Relaxed surfaces of PCo2 (Fm-3m)

Miller indices refer to the conventional cell with roughly a = 5.1 Å. A slab's termination, or an adsorbate's site, needn't be the most stable one. Unless it was free, the lattice is the bulk crystal's, which may come from another functional.

A (111) slab (10 Co and 5 P atoms), relaxed in r2SCAN:
15
Lattice="3.6104 0 0 -1.8052 3.1267 0 0 0 27.2856" pbc="T T F"
Co 1.805 1.042 7.087
P 0 0 7.755
Co 0 2.084 8.481
Co 0 0 9.956
P 0 2.084 10.697
Co 1.805 1.042 11.425
Co 0 2.084 12.901
P 1.805 1.042 13.643
Co 0 0 14.384
Co 1.805 1.042 15.861
P 0 0 16.589
Co 0 2.084 17.329
Co 0 0 18.805
P 0 2.084 19.53
Co 1.805 1.042 20.198

A (110) slab (18 Co and 9 P atoms), relaxed in r2SCAN:
27
Lattice="3.6104 0 0 0 5.1059 0 0 0 28.4617" pbc="T T F"
P 0 0 7.015
Co 1.805 1.278 7.062
Co 1.805 3.828 7.062
Co 0 1.274 8.815
P 1.805 2.553 8.826
Co 0 3.832 8.815
P 0 0 10.623
Co 1.805 1.276 10.616
Co 1.805 3.83 10.616
Co 0 1.276 12.423
P 1.805 2.553 12.428
Co 0 3.83 12.423
P 0 0 14.231
Co 1.805 1.276 14.231
Co 1.805 3.83 14.231
Co 0 1.276 16.038
P 1.805 2.553 16.034
Co 0 3.83 16.038
P 0 0 17.839
Co 1.805 1.276 17.846
Co 1.805 3.83 17.846
Co 0 1.274 19.647
P 1.805 2.553 19.636
Co 0 3.832 19.647
P 0 0 21.447
Co 1.805 1.278 21.4
Co 1.805 3.828 21.4

A (331) slab (20 Co and 10 P atoms), relaxed in r2SCAN:
30
Lattice="3.6104 0 0 1.8052 7.8687 0 0 0 25.1481" pbc="T T F"
Co 1.805 1.191 7.1
P 1.805 7.854 7.322
Co 3.61 6.608 7.658
Co 3.61 4.168 8.224
P 1.805 2.899 8.465
Co 3.61 1.671 8.756
Co 1.805 7.042 9.363
P 3.61 5.801 9.667
Co 1.805 4.552 9.933
Co 1.805 2.081 10.516
P 3.61 0.841 10.813
Co 3.61 7.466 11.108
Co 3.61 4.969 11.695
P 1.805 3.725 11.99
Co 3.61 2.485 12.286
Co 0 0 12.862
P 3.61 6.628 13.158
Co 1.805 5.385 13.453
Co 1.805 2.888 14.04
P 3.61 1.644 14.335
Co 1.805 0.404 14.632
Co 3.61 5.801 15.215
P 1.805 4.552 15.481
Co 3.61 3.311 15.785
Co 3.61 0.814 16.392
P 3.61 7.455 16.683
Co 1.805 6.186 16.924
Co 1.805 3.745 17.49
P 3.61 2.499 17.826
Co 1.805 1.294 18.048

A (210) slab (20 Co and 10 P atoms), relaxed in r2SCAN:
30
Lattice="5.1059 0 0 -2.553 5.7086 0 0 0 25.4372" pbc="T T F"
P 0 0.034 7.637
Co 0.001 2.151 8.064
Co -1.309 4.073 8.217
Co 1.31 4.074 8.217
P 2.552 2.33 8.655
Co 1.303 0.603 9.325
Co 3.803 0.604 9.325
P 0 4.577 9.878
Co 1.27 2.838 10.405
Co 3.836 2.839 10.405
P 0 1.126 11.04
Co -1.272 5.125 11.583
Co 1.272 5.125 11.583
P 2.553 3.419 12.132
Co 1.281 1.713 12.719
Co 3.825 1.713 12.719
P 2.553 0.006 13.305
Co -1.281 4.008 13.854
Co 1.281 4.009 13.854
P 0 2.299 14.397
Co 1.27 0.586 15.032
Co 3.836 0.587 15.032
P 2.553 4.557 15.559
Co 1.303 2.821 16.113
Co 3.803 2.822 16.112
P 2.554 1.095 16.782
Co -1.244 5.06 17.221
Co 1.243 5.06 17.22
Co -0.001 1.274 17.373
P 0 3.391 17.8
